Relaxed structures from a DFT study of MeNH2 adsorbed on Ru(0001), with a full layer of H in fcc hollows

They can include metastable forms and reference structures, such as a clean host or a free molecule. Learned potentials proposed many of the starting structures, and made any amorphous part.

A slab (CH21NRu64), relaxed in r2SCAN+rVV10 with the first 32 atoms held:
87
Lattice="10.788 0 0 -5.394 9.3427 0 0 0 24" pbc="T T F"
Ru 0 1.557 5
Ru 2.697 1.557 5
Ru 5.394 1.557 5
Ru 8.091 1.557 5
Ru -1.349 3.893 5
Ru 1.349 3.893 5
Ru 4.045 3.893 5
Ru 6.743 3.893 5
Ru -2.697 6.229 5
Ru 0 6.229 5
Ru 2.697 6.229 5
Ru 5.394 6.229 5
Ru -4.045 8.564 5
Ru -1.349 8.564 5
Ru 1.349 8.564 5
Ru 4.045 8.564 5
Ru 1.349 0.779 7.126
Ru 4.045 0.779 7.126
Ru 6.743 0.779 7.126
Ru 9.44 0.779 7.126
Ru 0 3.114 7.126
Ru 2.697 3.114 7.126
Ru 5.394 3.114 7.126
Ru 8.091 3.114 7.126
Ru -1.349 5.45 7.126
Ru 1.349 5.45 7.126
Ru 4.045 5.45 7.126
Ru 6.743 5.45 7.126
Ru -2.697 7.786 7.126
Ru 0 7.786 7.126
Ru 2.697 7.786 7.126
Ru 5.394 7.786 7.126
Ru 0.004 1.556 9.233
Ru 2.702 1.555 9.229
Ru 5.401 1.555 9.232
Ru 1.349 3.891 9.224
Ru 4.053 3.892 9.224
Ru 6.753 3.887 9.249
Ru -2.692 6.224 9.232
Ru 0.006 6.225 9.221
Ru 2.702 6.225 9.239
Ru 5.397 6.223 9.222
Ru -4.041 8.561 9.229
Ru -1.343 8.561 9.229
Ru 1.355 8.562 9.224
Ru 4.048 8.564 9.223
Ru 8.096 1.562 9.253
Ru -1.349 3.885 9.251
Ru 1.359 0.772 11.333
Ru 4.048 0.771 11.332
Ru 6.741 0.757 11.333
Ru 9.455 0.76 11.329
Ru 0.022 3.11 11.334
Ru 2.702 3.115 11.328
Ru 5.386 3.111 11.336
Ru 1.354 5.446 11.33
Ru 4.055 5.445 11.331
Ru -1.328 5.46 11.335
Ru 6.739 5.457 11.334
Ru -2.689 7.788 11.331
Ru 0.007 7.782 11.331
Ru 2.703 7.782 11.33
Ru 5.396 7.782 11.328
Ru 8.096 3.107 11.452
H -1.2 2.249 12.33
H 6.597 2.241 12.332
H -2.686 4.907 12.336
H 8.099 0.015 12.37
H 1.367 2.33 12.372
H 4.045 2.337 12.369
H -0.027 4.649 12.388
H 2.709 4.672 12.368
H 5.432 4.651 12.39
H -1.327 7.006 12.372
H 1.364 7.001 12.368
H 4.05 6.999 12.369
H 6.736 7.007 12.364
H -5.377 9.325 12.371
H -2.689 9.338 12.375
H 0.007 9.325 12.373
N 8.091 3.209 13.843
H -1.878 3.775 14.044
H 7.276 3.781 14.041
H 7.202 1.401 14.42
H 8.965 1.397 14.43
C 8.084 1.993 14.665
H 8.078 2.227 15.732

A slab (CH21NRu64), relaxed in rev-vdW-DF2 with the first 32 atoms held:
87
Lattice="10.8452 0 0 -5.4226 9.3922 0 0 0 24.1272" pbc="T T F"
Ru 0 1.565 5.027
Ru 2.711 1.565 5.027
Ru 5.423 1.565 5.027
Ru 8.134 1.565 5.027
Ru -1.356 3.914 5.027
Ru 1.356 3.914 5.027
Ru 4.066 3.914 5.027
Ru 6.779 3.914 5.027
Ru -2.711 6.262 5.027
Ru 0 6.262 5.027
Ru 2.711 6.262 5.027
Ru 5.423 6.262 5.027
Ru -4.066 8.609 5.027
Ru -1.356 8.609 5.027
Ru 1.356 8.609 5.027
Ru 4.066 8.609 5.027
Ru 1.356 0.783 7.164
Ru 4.066 0.783 7.164
Ru 6.779 0.783 7.164
Ru 9.49 0.783 7.164
Ru 0 3.131 7.164
Ru 2.711 3.131 7.164
Ru 5.423 3.131 7.164
Ru 8.134 3.131 7.164
Ru -1.356 5.479 7.164
Ru 1.356 5.479 7.164
Ru 4.066 5.479 7.164
Ru 6.779 5.479 7.164
Ru -2.711 7.827 7.164
Ru 0 7.827 7.164
Ru 2.711 7.827 7.164
Ru 5.423 7.827 7.164
Ru 0.011 1.56 9.297
Ru 2.709 1.559 9.301
Ru 5.425 1.564 9.272
Ru 8.14 1.565 9.271
Ru -1.351 3.908 9.273
Ru 1.361 3.909 9.28
Ru 4.072 3.91 9.272
Ru 6.784 3.911 9.286
Ru -2.709 6.261 9.273
Ru 0.004 6.258 9.276
Ru 2.718 6.259 9.278
Ru 5.429 6.258 9.27
Ru -4.061 8.615 9.3
Ru -1.352 8.607 9.281
Ru 1.361 8.608 9.277
Ru 4.074 8.608 9.28
Ru 4.089 0.779 11.388
Ru 6.782 0.784 11.387
Ru 9.483 0.782 11.392
Ru 0 3.14 11.394
Ru 2.728 3.143 11.39
Ru 5.429 3.129 11.389
Ru 8.142 3.126 11.39
Ru -1.354 5.475 11.386
Ru 1.362 5.481 11.391
Ru 4.073 5.475 11.39
Ru 6.784 5.476 11.389
Ru -2.697 7.812 11.393
Ru 0.01 7.822 11.391
Ru 2.713 7.82 11.39
Ru 5.424 7.807 11.393
Ru 1.365 0.783 11.509
H 8.129 0.004 12.432
H 4.058 2.336 12.435
H 6.786 2.348 12.437
H 1.365 2.518 12.403
H -2.706 4.688 12.436
H -0.001 4.698 12.436
H 2.729 4.701 12.44
H 5.434 4.688 12.436
H -1.342 7.032 12.439
H 1.363 7.04 12.441
H 4.077 7.027 12.439
H -2.567 9.311 12.403
H 5.226 9.267 12.408
H 0.023 9.387 12.438
H -1.323 2.329 12.454
H -4.06 7.075 12.453
N 1.27 0.738 13.931
H 0.356 1.16 14.127
H -4.232 9.128 14.129
H 3.287 0.893 14.515
H 2.389 2.426 14.514
C 2.321 1.357 14.755
H 2.118 1.239 15.831

A slab (CH21NRu64), relaxed in vdW-DF2 with the first 32 atoms held:
87
Lattice="11.1785 0 0 -5.5893 9.6809 0 0 0 24.8688" pbc="T T F"
Ru 0 1.613 5.181
Ru 2.795 1.613 5.181
Ru 5.589 1.613 5.181
Ru 8.384 1.613 5.181
Ru -1.398 4.034 5.181
Ru 1.398 4.034 5.181
Ru 4.191 4.034 5.181
Ru 6.987 4.034 5.181
Ru -2.795 6.455 5.181
Ru 0 6.455 5.181
Ru 2.795 6.455 5.181
Ru 5.589 6.455 5.181
Ru -4.191 8.874 5.181
Ru -1.398 8.874 5.181
Ru 1.398 8.874 5.181
Ru 4.191 8.874 5.181
Ru 1.398 0.807 7.384
Ru 4.191 0.807 7.384
Ru 6.987 0.807 7.384
Ru 9.782 0.807 7.384
Ru 0 3.227 7.384
Ru 2.795 3.227 7.384
Ru 5.589 3.227 7.384
Ru 8.384 3.227 7.384
Ru -1.398 5.647 7.384
Ru 1.398 5.647 7.384
Ru 4.191 5.647 7.384
Ru 6.987 5.647 7.384
Ru -2.795 8.068 7.384
Ru 0 8.068 7.384
Ru 2.795 8.068 7.384
Ru 5.589 8.068 7.384
Ru 0.012 1.607 9.584
Ru 2.792 1.606 9.588
Ru 5.592 1.612 9.556
Ru 8.391 1.613 9.556
Ru -1.392 4.028 9.558
Ru 1.403 4.029 9.565
Ru 4.198 4.029 9.557
Ru 6.993 4.031 9.571
Ru -2.792 6.453 9.558
Ru 0.005 6.451 9.561
Ru 2.801 6.451 9.563
Ru 5.596 6.451 9.555
Ru -4.185 8.88 9.586
Ru -1.393 8.871 9.566
Ru 1.403 8.872 9.562
Ru 4.199 8.872 9.565
Ru 4.215 0.805 11.738
Ru 6.99 0.807 11.738
Ru 9.771 0.808 11.742
Ru -0.002 3.236 11.745
Ru 2.812 3.239 11.742
Ru 5.592 3.223 11.741
Ru 8.394 3.221 11.741
Ru -1.395 5.644 11.738
Ru 1.404 5.648 11.741
Ru 4.198 5.644 11.742
Ru 6.991 5.648 11.74
Ru -2.781 8.05 11.743
Ru 5.59 8.045 11.744
Ru 0.01 8.062 11.742
Ru 2.796 8.061 11.74
Ru 1.405 0.806 11.854
H 1.406 2.578 12.734
H -2.665 9.608 12.729
H 5.428 9.579 12.727
H 8.377 0.004 12.763
H -1.368 2.404 12.787
H 4.18 2.408 12.772
H 6.992 2.423 12.764
H -0.003 4.844 12.766
H 2.809 4.847 12.77
H 5.599 4.833 12.764
H 8.385 4.833 12.762
H -1.386 7.249 12.769
H 4.197 7.246 12.769
H -4.187 7.289 12.784
H 1.402 7.258 12.77
H 0.019 9.676 12.768
N 1.306 0.758 14.466
H 0.403 1.187 14.662
H -4.371 9.445 14.667
H 2.451 2.435 15.044
H 3.329 0.901 15.051
C 2.379 1.376 15.293
H 2.187 1.271 16.364

A slab (CH21NRu64), relaxed in RPBE with the first 32 atoms held:
87
Lattice="10.939 0 0 -5.4695 9.4735 0 0 0 24.336" pbc="T T F"
Ru 0 1.579 5.07
Ru 2.735 1.579 5.07
Ru 5.47 1.579 5.07
Ru 8.204 1.579 5.07
Ru -1.368 3.947 5.07
Ru 1.368 3.947 5.07
Ru 4.102 3.947 5.07
Ru 6.837 3.947 5.07
Ru -2.735 6.316 5.07
Ru 0 6.316 5.07
Ru 2.735 6.316 5.07
Ru 5.469 6.316 5.07
Ru -4.102 8.684 5.07
Ru -1.368 8.684 5.07
Ru 1.368 8.684 5.07
Ru 4.102 8.684 5.07
Ru 1.368 0.79 7.226
Ru 4.102 0.79 7.226
Ru 6.837 0.79 7.226
Ru 9.572 0.79 7.226
Ru 0 3.158 7.226
Ru 2.735 3.158 7.226
Ru 5.469 3.158 7.226
Ru 8.204 3.158 7.226
Ru -1.368 5.526 7.226
Ru 1.368 5.526 7.226
Ru 4.102 5.526 7.226
Ru 6.837 5.526 7.226
Ru -2.735 7.895 7.226
Ru 0 7.895 7.226
Ru 2.735 7.895 7.226
Ru 5.47 7.895 7.226
Ru 0.005 1.576 9.358
Ru 2.74 1.576 9.359
Ru 5.474 1.576 9.358
Ru 8.209 1.576 9.359
Ru -1.363 3.945 9.358
Ru 1.372 3.945 9.358
Ru 4.107 3.945 9.358
Ru 6.842 3.945 9.358
Ru -2.73 6.313 9.359
Ru 0.005 6.313 9.359
Ru 2.74 6.313 9.358
Ru 5.474 6.313 9.358
Ru -4.097 8.681 9.359
Ru -1.363 8.681 9.359
Ru 1.372 8.682 9.358
Ru 4.107 8.682 9.358
Ru 1.374 0.786 11.494
Ru 4.108 0.786 11.494
Ru 6.843 0.786 11.494
Ru 9.578 0.786 11.494
Ru 0.006 3.155 11.494
Ru 2.741 3.154 11.494
Ru 5.476 3.154 11.493
Ru 8.211 3.155 11.494
Ru -1.361 5.524 11.493
Ru 1.373 5.523 11.493
Ru 4.108 5.523 11.493
Ru 6.844 5.523 11.493
Ru -2.728 7.891 11.493
Ru 0.005 7.891 11.494
Ru 2.741 7.891 11.494
Ru 5.477 7.891 11.494
H -1.36 2.365 12.521
H 1.375 2.364 12.52
H 4.11 2.364 12.52
H 6.845 2.364 12.52
H -2.728 4.732 12.52
H 0.009 4.732 12.52
H 2.743 4.732 12.52
H 5.477 4.732 12.52
H -4.096 7.099 12.52
H -1.358 7.101 12.521
H 1.375 7.1 12.52
H 4.11 7.101 12.52
H -5.461 9.468 12.521
H -2.726 9.472 12.52
H 0.007 9.47 12.521
H 2.742 9.469 12.521
H -2.41 9.405 15.989
N -1.969 7.361 16.268
H -3.82 8.373 16.272
H -1 7.514 16.552
C -2.78 8.555 16.58
H -2.298 6.563 16.814
H -2.788 8.858 17.645
